Relaxed structures: Fm-3m CoSi2(111) on P63/mmc Co(0001)

3 cells of CoSi2(111) on 7 of Co(0001), with [1-21] along [5-4-10]; the film is strained by +0.4% and +0.4% in the plane and −0.1% along its normal. The learned potential PET-MAD placed the film on the substrate, for up to three pairs of terminations. DFT then relaxed up to 6 Å on each side of the interface, with the rest of the substrate held and the rest of the film rigid, and the same atoms of each slab alone.

The interface (54 Co and 24 Si atoms), relaxed in r2SCAN+rVV10:
78
Lattice="-1.2331 6.4075 0 -4.9325 -4.2717 0 0 0 35.84" pbc="T T F"
Co -4.933 -2.848 6.808
Co -3.699 -0.712 6.808
Co -1.233 -0.712 6.808
Co -4.933 1.424 6.808
Co -2.466 1.424 6.808
Co -3.699 3.56 6.808
Co -1.233 3.56 6.808
Co -4.933 -1.424 8.809
Co -2.466 -1.424 8.809
Co -3.699 0.712 8.809
Co -1.233 0.712 8.809
Co -4.933 2.848 8.809
Co -2.466 2.848 8.809
Co -1.233 4.984 8.809
Co -4.933 -2.848 10.81
Co -3.699 -0.712 10.81
Co -1.233 -0.712 10.81
Co -4.933 1.424 10.81
Co -2.466 1.424 10.81
Co -3.699 3.56 10.81
Co -1.233 3.56 10.81
Co -4.922 -1.432 12.771
Co -2.457 -1.424 12.78
Co -3.703 0.704 12.78
Co -1.236 0.719 12.78
Co -4.932 2.848 12.764
Co -2.477 2.843 12.771
Co -1.23 4.995 12.77
Co -1.234 3.56 14.73
Co -4.929 -2.884 14.836
Co -3.697 -0.708 14.849
Co -1.238 -0.71 14.847
Co -4.904 1.448 14.836
Co -2.467 1.42 14.849
Co -3.734 3.575 14.835
Co -5 -1.425 16.68
Co -2.433 2.907 16.678
Co -1.199 4.926 16.677
Co -2.464 -1.392 16.846
Co -3.672 0.695 16.849
Co -1.262 0.697 16.848
Co -4.933 2.848 16.937
Si -4.049 -1.501 18.688
Si -2.965 2.126 18.69
Si -1.599 5.783 18.689
Co -1.228 3.561 19.092
Co -2.461 -0.001 19.196
Co -4.926 2.848 19.483
Si -4.523 0.665 20.067
Si -0.853 1.455 20.064
Si -3.237 4.288 20.067
Si -1.222 3.558 21.53
Si -2.455 -0.001 21.553
Si -4.919 2.846 21.688
Co -4.511 0.683 22.335
Co -0.831 1.437 22.333
Co -3.252 4.282 22.335
Si -4.094 -1.433 23.097
Si -2.874 2.133 23.097
Si -1.63 5.705 23.097
Si -4.522 0.718 24.635
Si -0.823 1.429 24.635
Si -3.289 4.277 24.635
Co -4.11 -1.415 25.395
Co -2.877 2.144 25.395
Co -1.644 5.704 25.395
Si -2.468 0.006 26.161
Si -4.934 2.853 26.161
Si -1.235 3.565 26.161
Si -4.111 -1.417 27.692
Si -2.878 2.142 27.692
Si -1.645 5.702 27.692
Co -2.465 0.006 28.459
Co -4.932 2.854 28.459
Co -1.232 3.566 28.459
Si -4.523 0.72 29.071
Si -0.824 1.432 29.071
Si -3.29 4.28 29.071

The strained slab of Fm-3m CoSi2(111) alone (12 Co and 24 Si atoms), relaxed in r2SCAN+rVV10:
36
Lattice="-1.2331 6.4075 0 -4.9325 -4.2717 0 0 0 24" pbc="T T F"
Si -4.091 -1.428 6.798
Si -2.857 2.132 6.798
Si -1.624 5.692 6.798
Co -2.447 -0.004 7.439
Co -4.913 2.844 7.439
Co -1.214 3.556 7.439
Si -4.499 0.707 8.183
Si -0.8 1.419 8.183
Si -3.266 4.267 8.183
Si -2.447 -0.004 9.718
Si -4.913 2.844 9.718
Si -1.214 3.556 9.718
Co -4.499 0.708 10.481
Co -0.8 1.42 10.481
Co -3.266 4.267 10.481
Si -4.087 -1.429 11.216
Si -2.854 2.131 11.216
Si -1.621 5.691 11.216
Si -4.508 0.71 12.767
Si -0.808 1.422 12.767
Si -3.275 4.27 12.767
Co -4.096 -1.423 13.526
Co -2.862 2.137 13.526
Co -1.629 5.697 13.526
Si -2.453 -0.002 14.292
Si -4.92 2.846 14.292
Si -1.22 3.558 14.292
Si -4.096 -1.425 15.824
Si -2.863 2.135 15.824
Si -1.63 5.695 15.824
Co -2.451 -0.001 16.59
Co -4.917 2.847 16.59
Co -1.218 3.558 16.59
Si -4.509 0.713 17.203
Si -0.809 1.425 17.203
Si -3.275 4.272 17.203
